Relaxed structures from a DFT study of a neutral Sb atom on As's site in clean GaAs(001)-β2(2×4)

They can include metastable forms and reference structures, such as a clean host or a free molecule. Learned potentials proposed many of the starting structures, and made any amorphous part.

A slab (As87Ga76H24Sb), relaxed in r2SCAN+rVV10 with the first 56 atoms held:
188
Lattice="15.9741 0 0 0 15.9741 0 0 0 27.5" pbc="T T F"
H 0.833 0 6
H 3.16 0 6
H 7.154 0 6
H 8.82 0 6
H 11.147 0 6
H 15.141 0 6
H 3.16 3.994 6
H 4.827 3.994 6
H 7.154 3.994 6
H 11.147 3.994 6
H 12.814 3.994 6
H 15.141 3.994 6
H 0.833 7.987 6
H 3.16 7.987 6
H 7.154 7.987 6
H 8.82 7.987 6
H 11.147 7.987 6
H 15.141 7.987 6
H 3.16 11.981 6
H 4.827 11.981 6
H 7.154 11.981 6
H 11.147 11.981 6
H 12.814 11.981 6
H 15.141 11.981 6
As 1.997 0 6.994
As 5.99 0 6.994
As 9.984 0 6.994
As 13.977 0 6.994
As 1.997 3.994 6.994
As 5.99 3.994 6.994
As 9.984 3.994 6.994
As 13.977 3.994 6.994
As 1.997 7.987 6.994
As 5.99 7.987 6.994
As 9.984 7.987 6.994
As 13.977 7.987 6.994
As 1.997 11.981 6.994
As 5.99 11.981 6.994
As 9.984 11.981 6.994
As 13.977 11.981 6.994
Ga 1.997 1.997 8.406
Ga 5.99 1.997 8.406
Ga 9.984 1.997 8.406
Ga 13.977 1.997 8.406
Ga 1.997 5.99 8.406
Ga 5.99 5.99 8.406
Ga 9.984 5.99 8.406
Ga 13.977 5.99 8.406
Ga 1.997 9.984 8.406
Ga 5.99 9.984 8.406
Ga 9.984 9.984 8.406
Ga 13.977 9.984 8.406
Ga 1.997 13.977 8.406
Ga 5.99 13.977 8.406
Ga 9.984 13.977 8.406
Ga 13.977 13.977 8.406
As 12.01 1.936 9.813
As 0.02 2.023 9.827
As 4.007 1.959 9.832
As 8.003 2.008 9.82
As 0.021 5.962 9.817
As 4.014 6.031 9.812
As 7.993 5.977 9.798
As 12.009 6.053 9.802
As 4.008 9.944 9.832
As 12.001 9.94 9.828
As 0.019 10.007 9.826
As 8.015 10.01 9.835
As 8.005 13.944 9.813
As 0.02 13.951 9.815
As 4.016 14.019 9.812
As 11.999 14.021 9.816
Ga 12.136 4 11.114
Ga 4.018 4.009 11.195
Ga 8.004 4.007 11.203
Ga 0.049 7.978 11.228
Ga 8.048 7.975 11.232
Ga 0.099 11.985 11.248
Ga 4.038 11.995 11.192
Ga 12.038 11.987 11.182
Ga 0.049 15.967 11.227
Ga 8.045 15.952 11.227
Ga 0.118 3.998 11.253
Ga 4.09 7.973 11.285
Ga 12.091 7.986 11.302
Ga 8.103 11.992 11.261
Ga 4.09 15.962 11.284
Ga 12.092 15.963 11.299
As 6.019 3.993 12.604
As 14.07 4.012 12.603
As 6.054 11.98 12.598
As 14.039 11.999 12.6
As 2.075 4.027 12.663
Sb 10.1 4.03 12.679
As 2.058 7.955 12.663
As 6.082 7.986 12.691
As 10.051 7.983 12.679
As 14.073 7.971 12.715
As 2.075 12.014 12.651
As 10.095 12.011 12.656
As 2.059 15.943 12.661
As 10.05 15.9 12.669
As 6.082 15.967 12.69
As 14.073 15.953 12.713
Ga 2.095 2.009 14.009
Ga 14.048 2.04 14.038
Ga 2.095 10 14.005
Ga 10.035 10.016 14.017
Ga 14.05 10.034 14.041
Ga 10.028 1.895 14.093
Ga 6.064 2.024 14.055
Ga 14.051 5.944 14.114
Ga 2.004 5.977 14.148
Ga 6.068 5.957 14.055
Ga 6.065 10.019 14.056
Ga 6.067 13.937 14.055
Ga 14.051 13.924 14.112
Ga 2.006 13.96 14.14
Ga 10.138 6.081 14.247
Ga 10.128 13.939 14.154
As 0.116 2.045 15.389
As 12.028 2.004 15.424
As 0.119 10.037 15.388
As 12.014 10.017 15.4
As 4.067 2.043 15.455
As 8.041 2.032 15.49
As 4.067 5.938 15.47
As 8.049 5.949 15.504
As 4.066 10.034 15.453
As 8.06 10.046 15.461
As 4.065 13.921 15.468
As 8.064 13.909 15.476
As 0.005 5.959 15.627
As 0.009 13.945 15.619
As 12.129 13.945 15.632
As 12.153 5.981 15.671
Ga 15.812 0.121 16.845
Ga 4.051 7.991 16.764
Ga 8.059 8.006 16.782
Ga 15.807 8.116 16.847
Ga 4.054 15.972 16.764
Ga 8.062 15.957 16.784
Ga 12.322 0.101 16.889
Ga 12.317 8.124 16.89
Ga 12.215 3.862 17.012
Ga 15.891 3.872 17.003
Ga 4.118 3.987 16.975
Ga 8.016 3.988 16.995
Ga 12.221 11.857 17
Ga 15.894 11.866 16.999
Ga 4.116 11.975 16.977
Ga 8.009 11.974 16.994
As 1.969 0.012 18.112
As 10.163 0.007 18.123
As 1.965 8.003 18.113
As 6.051 8.002 18.115
As 10.16 8.007 18.123
As 6.054 15.962 18.115
As 2.082 3.98 18.415
As 10.053 3.979 18.432
As 2.08 11.969 18.417
As 10.052 11.968 18.427
As 14.082 0.699 18.486
As 14.059 3.227 18.525
As 6.059 3.983 18.528
As 14.076 8.719 18.481
As 14.06 11.242 18.522
As 6.056 11.97 18.533
Ga 9.447 1.849 19.499
Ga 2.676 1.853 19.491
Ga 2.657 6.131 19.463
Ga 9.464 6.133 19.47
Ga 2.673 9.842 19.495
Ga 9.443 9.845 19.502
Ga 2.655 14.117 19.469
Ga 9.463 14.114 19.474
Ga 6.055 6.197 19.75
Ga 6.056 1.775 19.767
Ga 6.047 9.771 19.78
Ga 6.048 14.176 19.764
As 4.116 1.238 21.286
As 7.995 1.236 21.285
As 4.107 6.719 21.262
As 8.002 6.719 21.261
As 4.107 9.226 21.294
As 7.993 9.226 21.288
As 4.1 14.706 21.272
As 8.001 14.703 21.266

A slab (As87Ga76H24Sb), relaxed in r2SCAN+rVV10 with the first 56 atoms held:
188
Lattice="15.9741 0 0 0 15.9741 0 0 0 27.5" pbc="T T F"
H 0.833 0 6
H 3.16 0 6
H 7.154 0 6
H 8.82 0 6
H 11.147 0 6
H 15.141 0 6
H 3.16 3.994 6
H 4.827 3.994 6
H 7.154 3.994 6
H 11.147 3.994 6
H 12.814 3.994 6
H 15.141 3.994 6
H 0.833 7.987 6
H 3.16 7.987 6
H 7.154 7.987 6
H 8.82 7.987 6
H 11.147 7.987 6
H 15.141 7.987 6
H 3.16 11.981 6
H 4.827 11.981 6
H 7.154 11.981 6
H 11.147 11.981 6
H 12.814 11.981 6
H 15.141 11.981 6
As 1.997 0 6.994
As 5.99 0 6.994
As 9.984 0 6.994
As 13.977 0 6.994
As 1.997 3.994 6.994
As 5.99 3.994 6.994
As 9.984 3.994 6.994
As 13.977 3.994 6.994
As 1.997 7.987 6.994
As 5.99 7.987 6.994
As 9.984 7.987 6.994
As 13.977 7.987 6.994
As 1.997 11.981 6.994
As 5.99 11.981 6.994
As 9.984 11.981 6.994
As 13.977 11.981 6.994
Ga 1.997 1.997 8.406
Ga 5.99 1.997 8.406
Ga 9.984 1.997 8.406
Ga 13.977 1.997 8.406
Ga 1.997 5.99 8.406
Ga 5.99 5.99 8.406
Ga 9.984 5.99 8.406
Ga 13.977 5.99 8.406
Ga 1.997 9.984 8.406
Ga 5.99 9.984 8.406
Ga 9.984 9.984 8.406
Ga 13.977 9.984 8.406
Ga 1.997 13.977 8.406
Ga 5.99 13.977 8.406
Ga 9.984 13.977 8.406
Ga 13.977 13.977 8.406
As 0.02 2.02 9.827
As 4.008 1.957 9.832
As 8.014 2.024 9.833
As 12.002 1.952 9.827
As 0.029 5.948 9.804
As 4.016 6.034 9.813
As 8.003 5.961 9.813
As 11.989 6.02 9.802
As 4.009 9.942 9.833
As 0.029 10.022 9.814
As 8.012 10.01 9.833
As 11.991 9.956 9.813
As 8.004 13.947 9.812
As 0.02 13.952 9.816
As 4.015 14.02 9.812
As 12 14.024 9.816
Ga 4.038 4.009 11.19
Ga 12.037 3.995 11.188
Ga 0.143 7.979 11.168
Ga 8.03 7.972 11.224
Ga 11.994 7.982 11.238
Ga 4.038 11.995 11.189
Ga 12.036 11.993 11.187
Ga 0.049 15.966 11.23
Ga 8.05 15.959 11.221
Ga 0.102 3.993 11.255
Ga 8.101 4.007 11.258
Ga 4.109 7.974 11.29
Ga 0.102 11.99 11.254
Ga 8.1 11.993 11.257
Ga 4.091 15.961 11.286
Ga 12.091 15.968 11.294
As 6.053 3.992 12.597
As 14.04 3.976 12.608
As 6.053 11.98 12.597
As 14.04 12.036 12.605
As 2.077 4.023 12.655
As 10.092 4.022 12.655
As 2.09 7.954 12.665
As 6.084 7.984 12.697
As 10.016 7.953 12.668
Sb 14.074 7.967 12.748
As 2.079 12.016 12.653
As 10.091 12.016 12.654
As 2.059 15.942 12.664
As 10.051 15.941 12.664
As 6.085 15.97 12.687
As 14.072 15.955 12.712
Ga 2.095 2.009 14.011
Ga 10.037 2.009 14.011
Ga 14.052 2.023 14.047
Ga 2.096 10.003 14.005
Ga 10.034 10.003 14.006
Ga 6.065 2.029 14.052
Ga 6.065 5.949 14.054
Ga 2.003 5.967 14.146
Ga 10.129 5.965 14.147
Ga 6.065 10.02 14.055
Ga 14.051 10.152 14.13
Ga 6.066 13.94 14.051
Ga 14.053 13.947 14.118
Ga 2.005 13.962 14.146
Ga 10.128 13.961 14.146
Ga 14.052 5.819 14.203
As 0.121 2.045 15.397
As 12.01 2.03 15.399
As 11.988 10.044 15.426
As 0.142 10.059 15.425
As 4.069 2.044 15.453
As 8.063 2.054 15.452
As 4.065 5.933 15.47
As 8.067 5.923 15.469
As 4.067 10.034 15.454
As 8.063 10.045 15.453
As 4.066 13.924 15.469
As 8.066 13.914 15.468
As 0.01 13.943 15.628
As 12.123 13.947 15.629
As 0.027 5.93 15.663
As 12.105 5.935 15.664
Ga 4.056 0 16.766
Ga 8.077 0.001 16.754
Ga 15.815 0.118 16.848
Ga 4.054 7.988 16.762
Ga 8.078 7.988 16.75
Ga 15.807 8.109 16.846
Ga 12.294 0.114 16.859
Ga 12.301 8.105 16.857
Ga 12.202 3.851 17.027
Ga 15.907 3.854 17.036
Ga 4.119 3.984 16.976
Ga 8.016 3.984 16.984
Ga 12.199 11.872 17.026
Ga 15.909 11.876 17.035
Ga 4.119 11.976 16.976
Ga 8.016 11.977 16.984
As 1.973 0.013 18.123
As 6.069 0.001 18.098
As 10.155 0.013 18.121
As 1.969 8 18.115
As 6.07 7.988 18.092
As 10.16 8 18.113
As 2.095 3.971 18.435
As 10.043 3.971 18.437
As 2.095 11.976 18.436
As 10.043 11.976 18.438
As 14.058 0.69 18.461
As 14.052 3.214 18.533
As 6.066 3.981 18.522
As 14.058 8.698 18.461
As 14.052 11.226 18.525
As 6.066 11.971 18.522
Ga 2.694 1.847 19.506
Ga 9.441 1.848 19.507
Ga 2.667 6.13 19.466
Ga 9.467 6.13 19.466
Ga 2.686 9.84 19.494
Ga 9.449 9.84 19.495
Ga 2.674 14.123 19.479
Ga 9.46 14.123 19.479
Ga 6.068 6.195 19.741
Ga 6.068 14.183 19.747
Ga 6.068 1.776 19.763
Ga 6.068 9.763 19.757
As 4.139 1.236 21.294
As 7.997 1.237 21.295
As 4.126 6.718 21.257
As 8.01 6.717 21.259
As 4.134 9.224 21.28
As 8.002 9.224 21.282
As 4.132 14.706 21.271
As 8.004 14.706 21.273

A slab (As87Ga76H24Sb), relaxed in r2SCAN+rVV10 with the first 56 atoms held:
188
Lattice="15.9741 0 0 0 15.9741 0 0 0 27.5" pbc="T T F"
H 0.833 0 6
H 3.16 0 6
H 7.154 0 6
H 8.82 0 6
H 11.147 0 6
H 15.141 0 6
H 3.16 3.994 6
H 4.827 3.994 6
H 7.154 3.994 6
H 11.147 3.994 6
H 12.814 3.994 6
H 15.141 3.994 6
H 0.833 7.987 6
H 3.16 7.987 6
H 7.154 7.987 6
H 8.82 7.987 6
H 11.147 7.987 6
H 15.141 7.987 6
H 3.16 11.981 6
H 4.827 11.981 6
H 7.154 11.981 6
H 11.147 11.981 6
H 12.814 11.981 6
H 15.141 11.981 6
As 1.997 0 6.994
As 5.99 0 6.994
As 9.984 0 6.994
As 13.977 0 6.994
As 1.997 3.994 6.994
As 5.99 3.994 6.994
As 9.984 3.994 6.994
As 13.977 3.994 6.994
As 1.997 7.987 6.994
As 5.99 7.987 6.994
As 9.984 7.987 6.994
As 13.977 7.987 6.994
As 1.997 11.981 6.994
As 5.99 11.981 6.994
As 9.984 11.981 6.994
As 13.977 11.981 6.994
Ga 1.997 1.997 8.406
Ga 5.99 1.997 8.406
Ga 9.984 1.997 8.406
Ga 13.977 1.997 8.406
Ga 1.997 5.99 8.406
Ga 5.99 5.99 8.406
Ga 9.984 5.99 8.406
Ga 13.977 5.99 8.406
Ga 1.997 9.984 8.406
Ga 5.99 9.984 8.406
Ga 9.984 9.984 8.406
Ga 13.977 9.984 8.406
Ga 1.997 13.977 8.406
Ga 5.99 13.977 8.406
Ga 9.984 13.977 8.406
Ga 13.977 13.977 8.406
As 11.989 1.933 9.809
As 0.031 2.005 9.813
As 4.009 1.959 9.833
As 8.013 2.026 9.833
As 0.031 5.979 9.803
As 4.016 6.03 9.813
As 8.004 5.957 9.813
As 11.988 6.057 9.799
As 4.008 9.944 9.832
As 12.002 9.94 9.827
As 0.02 10.007 9.827
As 8.014 10.011 9.833
As 8.004 13.946 9.812
As 0.02 13.951 9.816
As 4.015 14.019 9.812
As 12 14.022 9.816
Ga 11.934 4.001 11.108
Ga 0.207 3.998 11.185
Ga 4.058 4.008 11.197
Ga 0.052 7.984 11.238
Ga 8.048 7.97 11.22
Ga 0.1 11.985 11.249
Ga 4.037 11.995 11.192
Ga 12.039 11.987 11.182
Ga 0.052 15.962 11.237
Ga 8.048 15.959 11.219
Ga 8.083 4.007 11.264
Ga 4.093 7.972 11.285
Ga 12.089 7.986 11.302
Ga 8.103 11.993 11.259
Ga 4.093 15.961 11.284
Ga 12.088 15.963 11.301
As 6.055 3.993 12.609
Sb 14.037 4.013 12.607
As 6.054 11.98 12.597
As 14.041 11.999 12.599
As 2.113 4.027 12.661
As 10.064 4.026 12.655
As 2.062 7.957 12.667
As 6.085 7.984 12.688
As 10.049 7.957 12.667
As 14.072 8.001 12.722
As 2.076 12.013 12.653
As 10.095 12.012 12.653
As 2.063 15.939 12.665
As 10.047 15.938 12.665
As 14.072 15.92 12.72
As 6.085 15.97 12.688
Ga 2.097 2.007 14.009
Ga 10.036 2.007 14.006
Ga 2.096 10.001 14.011
Ga 10.036 10.001 14.011
Ga 14.052 10.051 14.046
Ga 14.051 1.938 14.125
Ga 6.066 2.026 14.057
Ga 2.004 5.979 14.149
Ga 6.066 5.956 14.057
Ga 10.13 5.977 14.147
Ga 6.066 10.018 14.052
Ga 6.066 13.939 14.052
Ga 14.053 13.906 14.117
Ga 2.006 13.957 14.146
Ga 10.127 13.957 14.146
Ga 14.053 6.043 14.199
As 0.141 2.024 15.423
As 11.99 2.008 15.426
As 0.121 10.036 15.396
As 12.011 10.021 15.398
As 4.068 2.043 15.457
As 8.065 2.053 15.455
As 4.066 5.938 15.473
As 8.069 5.928 15.471
As 4.069 10.034 15.454
As 8.063 10.044 15.453
As 4.067 13.922 15.47
As 8.066 13.912 15.469
As 0.01 13.939 15.627
As 12.123 13.943 15.628
As 0.026 5.976 15.663
As 12.107 5.981 15.664
Ga 8.078 -0.001 16.755
Ga 4.057 7.991 16.767
Ga 8.078 7.991 16.755
Ga 4.056 15.972 16.767
Ga 12.284 0.1 16.883
Ga 15.825 0.104 16.871
Ga 12.286 8.122 16.885
Ga 15.823 8.126 16.873
Ga 12.218 3.867 17.004
Ga 15.891 3.87 17.012
Ga 4.119 3.987 16.977
Ga 8.018 3.987 16.984
Ga 12.213 11.858 17.001
Ga 15.896 11.862 17.009
Ga 4.12 11.975 16.979
Ga 8.016 11.975 16.986
As 1.979 0.002 18.133
As 6.07 -0.001 18.098
As 10.149 0.002 18.131
As 1.98 8.013 18.132
As 6.071 7.991 18.099
As 10.149 8.014 18.13
As 2.087 3.981 18.424
As 10.052 3.981 18.426
As 2.09 11.968 18.428
As 10.049 11.968 18.431
As 14.058 0.697 18.467
As 14.052 3.226 18.523
As 6.067 3.983 18.523
As 14.058 8.709 18.474
As 14.052 11.234 18.522
As 6.066 11.97 18.526
Ga 2.687 1.853 19.499
Ga 9.448 1.854 19.5
Ga 2.668 6.132 19.47
Ga 9.467 6.131 19.47
Ga 2.696 9.849 19.509
Ga 9.439 9.849 19.511
Ga 2.676 14.111 19.483
Ga 9.458 14.11 19.484
Ga 6.069 6.196 19.745
Ga 6.069 14.183 19.749
Ga 6.069 1.776 19.762
Ga 6.069 9.764 19.766
As 4.136 1.239 21.287
As 8.001 1.239 21.289
As 4.128 6.718 21.263
As 8.009 6.717 21.266
As 4.14 9.225 21.296
As 7.997 9.225 21.298
As 4.133 14.707 21.274
As 8.004 14.706 21.277
